Relaxed structures: amorphous Sb38Ge22Te40

A learned potential made each cell by melting and quenching, and DFT then relaxed it at 0 K.

A cell of the glass, with its volume free (22 Ge, 38 Sb and 40 Te atoms), relaxed in r2SCAN+rVV10:
100
Lattice="14.7917 0 0 0 14.7917 0 0 0 14.7917" pbc="T T T"
Sb 7.239 12.617 0.022
Sb 4.241 13.074 0.036
Sb 10.57 13.05 0.2
Sb 6.398 5.609 0.449
Sb 1.111 2.165 0.49
Te 3.661 4.608 0.702
Ge 1.254 13.246 0.779
Te 12.699 5.231 0.917
Sb 12.062 9.75 1.077
Sb 0.176 9.261 1.206
Sb 13.33 13.884 1.223
Sb 5.527 1.791 1.343
Te 3.732 9.051 1.467
Te 9.744 0.818 1.823
Ge 7.282 14.576 1.845
Te 7.497 7.797 1.987
Sb 9.486 3.973 2.662
Sb 0.327 3.943 2.766
Sb 5.902 10.906 2.879
Sb 0.649 11.64 2.947
Te 6.719 3.674 3.193
Sb 2.755 5.615 3.173
Sb 9.745 6.761 3.292
Sb 13.51 0.935 3.478
Ge 3.165 14.732 3.602
Te 13.548 8.052 3.825
Sb 3.42 11.988 3.955
Te 7.325 13.274 4.121
Te 2.49 3.077 4.371
Te 11.915 12.136 4.573
Te 0.735 14.294 4.893
Sb 5.757 7.22 5.149
Sb 9.257 0.913 5.193
Ge 6.648 9.74 5.246
Te 9.283 9.787 5.168
Sb 13.491 5.429 5.295
Sb 0.514 9.641 5.438
Ge 11.775 14.684 5.362
Sb 8.295 5.848 5.676
Te 4.593 0.731 5.822
Te 10.689 3.269 6.063
Te 1.27 6.054 6.5
Te 3.196 11.271 6.693
Sb 13.686 11.719 6.7
Ge 9.848 7.751 6.803
Ge 4.626 4.356 6.886
Te 14.394 2.788 6.952
Ge 5.911 11.22 7.17
Ge 6.044 13.752 7.238
Ge 12.387 7.136 7.259
Ge 14.738 8.136 7.538
Te 6.97 3.248 7.727
Te 4.784 6.911 7.779
Te 8.962 11.909 7.834
Sb 8.533 14.722 7.857
Ge 2.817 0.795 7.969
Ge 0.034 0.169 8.215
Te 11.963 14.522 8.208
Sb 11.97 2.702 8.601
Te 12.193 10.128 8.689
Ge 0.759 4.49 8.756
Te 3.256 3.316 8.986
Te 8.713 8.216 9.143
Ge 8.588 5.057 9.279
Te 12.14 5.752 9.446
Te 4.685 14.277 9.636
Te 1.286 8.6 9.675
Sb 5.924 10.156 9.66
Te 0.425 12.61 9.854
Sb 3.48 11.669 10.155
Sb 7.093 1.807 10.275
Te 0.026 1.736 10.439
Sb 7.82 12.216 10.442
Ge 14.047 10.205 10.675
Te 9.628 2.949 10.846
Ge 10.907 8.093 10.767
Sb 11.88 13.481 11.052
Te 6.771 5.859 11.163
Te 9.724 10.489 11.981
Sb 5.571 3.517 12.105
Sb 14.451 14.3 12.113
Te 3.215 7.27 12.456
Te 13.792 7.232 12.553
Sb 7.419 14.714 12.752
Sb 10.355 0.253 12.876
Te 0.933 3.952 13.013
Ge 13.003 4.549 13.024
Te 6.53 9.348 13.036
Sb 3.605 10.896 13.029
Te 9.73 6.795 13.196
Sb 12.164 11.212 13.239
Te 4.033 0.534 13.253
Te 0.785 11.259 13.75
Ge 7.122 2.347 14.029
Te 13.262 1.493 14.434
Sb 1.29 6.5 14.37
Ge 4.974 7.726 14.359
Ge 8.815 9.14 14.433
Ge 11.996 7.452 14.503
Sb 9.625 3.027 14.712

A cell of the glass, with its volume free (22 Ge, 38 Sb and 40 Te atoms), relaxed in r2SCAN+rVV10:
100
Lattice="14.7953 0 0 0 14.7953 0 0 0 14.7953" pbc="T T T"
Ge 7.907 12.285 0.211
Sb 6.861 3.131 0.552
Sb 1.232 0.268 1.075
Sb 10.652 2.076 1.303
Ge 8.963 8.143 1.297
Sb 4.195 9.175 1.251
Ge 1.831 5.357 1.43
Sb 10.484 5.963 1.413
Te 8.54 0.031 1.614
Sb 3.378 2.152 1.552
Te 13.288 3.371 1.56
Sb 11.118 9.662 1.593
Te 14.56 11.405 1.681
Sb 4.292 6.31 1.825
Te 14.604 6.993 1.771
Ge 2.22 12.567 2.401
Sb 8.175 4.777 2.702
Sb 7.069 7.975 3.192
Te 12.525 14.113 3.229
Te 4.529 0.278 3.32
Sb 14.66 1.329 3.43
Te 7.21 10.866 3.411
Te 1.944 3.716 3.535
Te 2.944 9.875 3.71
Sb 11.481 6.956 3.934
Sb 10.925 11.212 4.033
Sb 9.935 2.904 4.079
Sb 13.748 10.333 4.206
Sb 7.402 14.405 4.182
Sb 12.349 4.358 4.668
Ge 9.033 7.397 4.941
Te 1.522 13.926 4.897
Sb 4.938 11.465 4.995
Ge 13.981 12.826 5.069
Te 5.603 3.646 5.15
Te 0.24 6.993 5.572
Ge 3.829 1.495 5.694
Te 4.721 7.391 5.812
Sb 11.682 0.714 5.944
Ge 9.873 9.507 5.866
Sb 7.743 1.724 6.069
Te 9.411 13.906 6.402
Sb 2.088 5.194 6.656
Te 5.661 14.711 7.019
Ge 6.04 5.486 7.066
Te 8.647 5.856 7.054
Te 2.044 10.741 7.159
Te 0.257 3 7.26
Sb 5.2 9.751 7.357
Te 12.985 13.36 7.413
Te 11.556 8.222 7.47
Te 8.074 10.54 7.479
Sb 12.671 4.528 7.575
Ge 0.561 8.656 7.646
Te 10.894 2.411 8.228
Ge 13.332 9.979 8.643
Te 3.809 2.51 8.916
Te 2.268 6.893 9.076
Ge 9.156 8.278 9.198
Sb 2.098 14.161 9.161
Sb 5.38 5.155 9.706
Te 4.56 12.898 9.922
Te 7.646 3.468 9.976
Sb 0.82 11.683 10.016
Sb 13.701 1.162 10.072
Sb 5.902 1.18 10.41
Sb 0.439 5.079 10.357
Te 6.517 7.687 10.477
Sb 9.718 0.21 10.596
Te 13.944 8.405 10.746
Te 9.928 10.591 10.671
Ge 2.28 3.2 10.933
Sb 3.331 10.527 10.932
Te 12.182 13.7 11.023
Te 10.511 6.567 11.124
Ge 7.311 11.404 11.087
Te 12.54 3.352 11.569
Sb 1.372 0.68 11.687
Ge 8.018 6.17 12.296
Te 7.899 13.759 12.519
Ge 10.585 1.849 12.584
Ge 10.531 8.878 12.584
Te 2.9 7.558 12.723
Ge 0.84 5.936 12.836
Te 0.232 12.605 12.833
Ge 3.715 3.8 12.922
Te 4.85 1.441 13.096
Sb 13.119 9.357 13.253
Ge 2.565 11.442 13.343
Te 6.641 10.142 13.417
Ge 8.409 8.24 13.71
Sb 9.316 3.824 14.007
Sb 14.452 2.01 14.102
Sb 5.539 5.502 14.104
Sb 13.326 6.554 14.057
Te 11.745 0.156 14.242
Ge 1.579 3.984 14.189
Te 10.51 11.659 14.562
Sb 1.646 9.296 14.663
Te 4.205 12.785 14.765

A cell of the glass, with its volume free (22 Ge, 38 Sb and 40 Te atoms), relaxed in r2SCAN+rVV10:
100
Lattice="14.9088 0 0 0 14.9088 0 0 0 14.9088" pbc="T T T"
Sb 4.644 12.868 0.659
Te 8.618 10.588 0.851
Sb 14.277 1.651 1.017
Te 14.045 4.419 1.069
Sb 2.474 4.948 1.115
Ge 5.249 8.235 1.173
Ge 11.194 4.304 1.274
Te 13.269 10.716 1.348
Te 2.031 11.923 1.329
Te 5.246 5.444 1.595
Te 2.241 1.453 1.651
Sb 7.18 1.665 1.819
Sb 10.466 8.75 2.06
Te 11.006 13.9 2.401
Te 8.747 6.502 2.477
Sb 2.304 9.534 2.905
Ge 9.398 0.952 3.17
Sb 5.073 14.636 3.366
Te 12.694 6.703 3.539
Te 2.032 6.007 3.641
Te 6.4 8.855 3.574
Te 11.149 2.965 3.783
Ge 13.403 11.48 3.884
Sb 7.249 12.806 3.893
Ge 14.612 4.679 3.957
Te 6.912 3.315 4.095
Ge 1.803 0.682 4.163
Sb 14.149 1.348 4.223
Ge 12.78 13.871 4.374
Sb 2.85 13.163 4.575
Ge 0.333 9.993 4.829
Ge 4.295 9.95 4.756
Te 11.152 10.417 4.982
Sb 10.642 5.497 5.117
Te 8.626 14.738 5.47
Te 3.031 2.53 5.572
Sb 5.559 6.338 5.604
Sb 5.687 1.379 5.769
Sb 13.359 8.255 5.964
Sb 5.965 11.617 6.209
Sb 3.392 8.073 6.552
Te 14.859 5.9 6.701
Te 7.735 7.582 6.882
Te 14.044 2.063 6.981
Ge 0.766 11.167 7.017
Sb 12.144 14.011 6.993
Sb 4.092 13.566 7.133
Te 0.074 13.719 7.162
Ge 11.741 11.387 7.388
Sb 12.381 4.651 7.478
Te 5.465 4.404 7.799
Ge 1.485 3.104 8.028
Ge 2.948 11.39 8.261
Sb 4.822 9.433 8.611
Te 13.796 10.081 8.561
Te 11.199 7.011 8.761
Te 9.672 2.883 8.876
Te 7.57 14.421 8.875
Te 9.789 10.891 9.067
Sb 6.918 6.343 9.306
Te 2.273 0.999 9.627
Ge 0.408 6.494 9.717
Ge 9.402 5.327 9.757
Te 14.434 3.913 10.126
Ge 9.428 13.233 10.249
Te 3.06 5.709 10.555
Sb 1.38 9.379 10.724
Sb 0.191 13.493 10.736
Sb 5.236 14.049 10.678
Te 11.579 14.642 10.73
Sb 2.579 11.951 10.809
Sb 5.896 1.928 11.169
Sb 3.975 8.314 11.25
Ge 10.318 1.995 11.32
Sb 6.39 11.377 11.506
Ge 1.845 2.854 11.574
Te 7.915 8.528 11.79
Sb 13.71 7.097 12.03
Te 13.24 11.423 11.954
Sb 10.685 9.022 12.221
Te 9.755 5.254 12.381
Ge 8.574 12.511 12.436
Ge 8.133 1.66 12.616
Ge 11.921 3.527 12.567
Sb 1.085 5.582 12.82
Te 14.741 1.584 13.044
Sb 0.051 9.401 13.266
Sb 3.631 14.335 13.269
Te 4.285 2.179 13.537
Sb 0.766 13.915 13.56
Ge 10.154 11.159 13.746
Sb 6.028 5.228 13.791
Te 4.964 10.635 13.797
Te 7.9 14.393 14.1
Sb 12.283 12.721 14.411
Sb 8.266 3.525 14.584
Te 2.291 7.465 14.556
Te 11.513 7.603 14.559
Sb 7.616 7.507 14.749
Te 11.214 1.977 14.773

A cell of the glass, with its volume free (22 Ge, 38 Sb and 40 Te atoms), relaxed in r2SCAN+rVV10:
100
Lattice="14.8352 0 0 0 14.8352 0 0 0 14.8352" pbc="T T T"
Te 10.325 3.697 0.294
Ge 1.243 4.213 0.278
Te 1.928 7.577 0.318
Te 5.199 10.408 0.271
Sb 12.458 6.549 0.49
Ge 14.792 2.047 0.792
Ge 14.353 8.472 0.838
Ge 8.296 12.76 1.104
Te 6.256 4.198 1.32
Ge 10.42 11.422 1.427
Te 12.369 13.2 1.405
Ge 1.376 0.213 1.643
Te 3.757 1.309 1.707
Ge 3.364 9.274 1.912
Te 8.446 0.397 1.959
Te 1.72 11.407 2.276
Ge 6.474 11.544 2.275
Sb 12.774 2.566 2.51
Sb 14.028 5.153 2.463
Te 10.619 7.641 2.732
Sb 7.088 6.51 2.807
Sb 3.068 4.672 3.286
Te 14.351 9.01 3.485
Ge 10.424 10.192 3.684
Te 7.693 9.906 3.942
Te 5.029 13.066 3.874
Ge 0.502 14.41 3.88
Sb 13.271 12.675 3.991
Sb 6.787 2.587 4.232
Sb 4.577 6.921 4.217
Te 10.039 4.123 4.368
Sb 12.732 6.805 4.432
Sb 3.919 2.167 4.542
Sb 14.151 1.745 4.94
Sb 2.737 9.32 5.124
Te 11.878 0.055 5.318
Te 1.137 5.07 5.415
Sb 7.587 5.191 5.353
Sb 2.287 13.893 5.828
Ge 6.473 12.246 6.016
Te 7.825 0.833 6.277
Sb 10.303 2.575 6.712
Te 9.383 7.988 6.659
Ge 4.426 6.167 6.817
Te 5.06 9.942 6.783
Te 1.241 11.324 6.76
Sb 1.989 7.217 7.074
Sb 4.504 3.555 7.341
Sb 11.361 9.885 7.27
Sb 13.661 8.092 7.485
Te 13.008 3.943 7.565
Sb 0.455 0.32 7.912
Te 13.172 12.937 7.975
Te 4.984 13.726 8.001
Ge 6.18 1.342 8.488
Te 8.768 4.198 8.469
Te 8.767 12.291 8.487
Ge 10.225 6.385 8.56
Te 6.058 7.102 8.643
Ge 3.356 11.097 8.62
Sb 2.302 2.649 8.878
Sb 11.246 14.815 8.996
Ge 12.665 6.123 9.175
Ge 14.707 9.28 9.675
Sb 13.223 2.107 9.76
Te 0.991 4.905 9.949
Sb 2.467 8.77 9.94
Sb 5.266 4.814 10.062
Ge 6.669 13.011 10.126
Te 1.551 13.623 10.064
Sb 11.438 9.94 10.191
Te 8.105 0.933 10.421
Te 9.033 7.721 10.54
Sb 13.788 11.675 10.494
Te 6.093 10.295 10.839
Ge 9.609 11.76 10.914
Sb 4.164 1.825 10.954
Te 10.991 3.388 11.132
Ge 4.001 12.05 11.299
Sb 3.005 6.007 11.56
Te 11.22 13.749 11.62
Sb 13.247 8.178 11.696
Sb 7.561 4.659 12.055
Sb 2.034 0.502 12.334
Te 2.332 10.242 12.381
Ge 8.063 10.722 12.659
Sb 7.008 1.919 12.877
Sb 9.955 6.299 12.867
Te 3.31 3.596 13.263
Ge 12.261 3.275 13.37
Te 14.199 5.101 13.366
Te 7.513 13.243 13.489
Te 13.447 1.01 13.6
Sb 13.765 10.347 13.708
Te 3.852 13.555 13.769
Sb 5.895 6.038 13.979
Te 10.94 10.067 14.051
Sb 9.477 1.051 14.233
Te 8.095 7.743 14.504
Sb 1.233 12.899 14.813

A cell of the glass, with its volume free (22 Ge, 38 Sb and 40 Te atoms), relaxed in r2SCAN+rVV10:
100
Lattice="14.8054 0 0 0 14.8054 0 0 0 14.8054" pbc="T T T"
Te 1.215 5.661 0.076
Ge 2.436 11.286 0.331
Sb 8.359 4.182 0.35
Te 0.102 12.785 0.37
Te 4.083 0.318 0.636
Te 12.986 2.586 0.628
Sb 14.485 8.032 0.804
Te 4.41 6.667 1.245
Ge 3.984 3.95 1.341
Ge 0.386 1.577 1.748
Sb 9.519 1.057 1.944
Te 7.464 13.954 2.041
Sb 10.353 7.715 2.227
Sb 7.901 9.264 2.396
Sb 11.319 13.666 2.508
Te 6.163 3.083 2.606
Ge 9.415 5.272 2.551
Te 2.082 9.856 2.642
Te 13.432 6.178 2.926
Sb 1.793 3.672 2.979
Ge 6.137 7.339 3.16
Sb 4.519 11.214 3.214
Te 12.885 10.579 3.308
Ge 0.359 12.169 3.356
Te 13.669 0.161 3.543
Ge 7.264 5.234 3.717
Te 3.521 13.811 3.705
Sb 11.123 3.815 4.01
Te 9.135 1.792 4.634
Ge 9.459 12.005 4.723
Sb 3.709 2.394 4.763
Te 2.442 6.627 4.779
Sb 13.403 8.281 4.834
Ge 10.748 7.718 4.887
Ge 4.8 7.677 5.22
Te 8.891 9.409 5.702
Te 4.583 10.251 5.908
Te 1.424 1.274 6.162
Sb 7.567 4.537 6.245
Ge 2.698 13.75 6.231
Ge 3.505 4.669 6.262
Sb 10.395 5.431 6.334
Te 0.528 12.181 6.256
Te 7.388 12.949 6.26
Te 14.252 4.797 6.402
Te 11.546 12.674 6.46
Sb 1.636 9.59 6.852
Ge 10.872 0.443 7.055
Sb 5.723 1.181 7.424
Sb 5.487 6.195 7.384
Te 13.574 9.152 7.947
Sb 1.728 3.878 8.142
Te 13.258 1.301 8.172
Sb 10.351 10.529 8.19
Ge 14.005 6.498 8.363
Sb 6.38 9.213 8.523
Sb 4.236 13.65 8.454
Sb 7.77 11.802 8.85
Te 1.733 6.654 9.131
Te 10.001 7.468 9.107
Te 4.722 3.12 9.282
Te 2.326 10.829 9.32
Ge 7.571 0.89 9.373
Te 8.893 3.128 9.525
Sb 14.426 13.858 9.457
Te 9.854 14.302 9.485
Sb 2.226 0.265 10.013
Sb 12.177 5.601 10.185
Sb 4.234 9.028 10.467
Ge 13.982 10.178 10.499
Sb 7.645 7.688 10.635
Te 11.567 11.422 10.77
Sb 11.447 1.565 10.871
Sb 7.015 4.332 11.342
Te 14.641 3.898 11.486
Te 6.226 0.016 11.569
Sb 13.266 7.707 11.777
Ge 1.255 6.244 11.907
Sb 5.495 11.102 12.024
Te 2.552 13.026 11.997
Te 13.56 14.734 11.992
Te 3.905 5.556 12.053
Ge 11.001 9.218 12.238
Sb 8.261 9.937 12.317
Ge 8.617 13.64 12.348
Ge 0.135 11.77 12.544
Te 9.461 5.428 12.765
Te 9.79 1.082 13.272
Sb 6.565 2.216 13.381
Te 1.459 9.458 13.403
Sb 3.729 3.095 13.567
Ge 13.853 4.508 13.948
Sb 6.605 6.225 14.107
Sb 12.295 6.694 14.278
Sb 1.53 0.369 14.375
Te 12.01 10.227 14.527
Sb 11.285 13.086 14.451
Ge 7.464 8.707 14.598
Te 5.144 9.952 14.564
Sb 8.485 12.285 14.76

A cell of the glass, with its volume free (22 Ge, 38 Sb and 40 Te atoms), relaxed in r2SCAN+rVV10:
100
Lattice="14.8371 0 0 0 14.8371 0 0 0 14.8371" pbc="T T T"
Te 8.294 3.179 0.06
Ge 9.806 7.333 0.246
Te 3.926 3.792 0.329
Te 7.073 14.041 0.531
Te 0.443 5.809 0.569
Sb 0.66 1.379 0.91
Ge 13.337 9.204 0.869
Te 6.33 6.209 1.196
Te 12.04 4.198 1.308
Te 10.495 0.391 1.404
Sb 7.854 8.704 1.568
Te 9.596 11.264 1.619
Sb 4.689 0.074 1.789
Sb 9.297 5.168 1.824
Ge 13.623 12.549 1.821
Ge 0.345 7.987 2.047
Sb 2.44 9.702 2.031
Sb 5.782 2.752 2.357
Sb 1.779 3.735 2.402
Ge 12.021 10.536 2.551
Sb 1.066 13.906 2.578
Te 5.405 11.493 3.252
Ge 12.23 3.235 3.76
Te 11.655 8.21 3.865
Sb 4.391 8.576 3.858
Ge 8.416 12.366 3.852
Sb 12.135 0.496 4.22
Te 8.412 1.53 4.217
Te 3.755 2.23 4.371
Te 2.656 6.274 4.423
Te 0.597 10.542 4.423
Te 14.454 4.393 4.536
Sb 14.444 7.638 4.618
Te 0.09 0.256 4.934
Te 6.791 5.281 5.052
Te 11.01 12.271 5.1
Te 7.858 9.982 5.202
Te 10.627 4.673 5.322
Sb 6.361 0.063 5.441
Ge 2.866 9.879 5.698
Sb 4.167 12.258 5.699
Sb 4.209 4.594 6.098
Ge 8.301 3.305 6.299
Sb 10.576 9.792 6.372
Te 11.595 0.812 7.01
Sb 14.128 2.834 7.331
Sb 13.32 13.272 7.327
Sb 6.264 11.129 7.399
Te 5.731 1.979 7.474
Sb 8.006 7.296 7.483
Te 7.983 13.508 7.476
Te 2.543 0.445 7.766
Te 14.296 10.256 7.849
Sb 11.591 4.161 8.09
Te 12.646 6.773 8.135
Te 5.246 7.779 8.135
Te 1.518 4.683 8.21
Sb 2.021 9.097 8.191
Ge 0.435 14.297 8.915
Sb 3.039 11.67 9.014
Te 9.122 9.565 9.081
Ge 6.712 0.277 9.233
Te 8.461 5.291 9.348
Te 11.776 12.508 9.685
Te 14.208 1.64 9.989
Sb 2.286 2.63 10.03
Te 4.935 3.986 10.309
Ge 11.397 8.551 10.271
Sb 14.162 5.611 10.367
Ge 13.807 10.744 10.513
Sb 8.463 1.82 10.551
Ge 5.367 8.312 10.769
Sb 4.66 14.535 10.846
Ge 11.691 0.148 10.882
Sb 1.045 12.604 10.873
Ge 4.499 10.628 10.973
Ge 10.118 6.438 11.103
Te 11.645 4.322 11.47
Sb 6.518 12.37 11.454
Sb 14.795 8.068 11.741
Sb 6.024 2.1 12.131
Sb 7.684 8.995 12.061
Sb 4.316 6.406 12.445
Te 9.352 14.744 12.43
Te 0.934 3.785 12.502
Te 10.993 10.029 12.711
Sb 2.625 10.33 12.833
Ge 1.606 6.298 12.975
Ge 8.594 6.701 13.023
Te 13.376 0.071 13.057
Ge 6.711 5.126 13.531
Sb 12.229 7.743 13.782
Sb 10.922 2.092 14.038
Ge 5.917 12.116 14.032
Sb 3.183 1.131 14.328
Ge 6.402 9.68 14.366
Te 3.381 12.523 14.452
Sb 4.026 8.448 14.559
Te 14.715 11.183 14.653
Sb 11.798 13.221 14.73
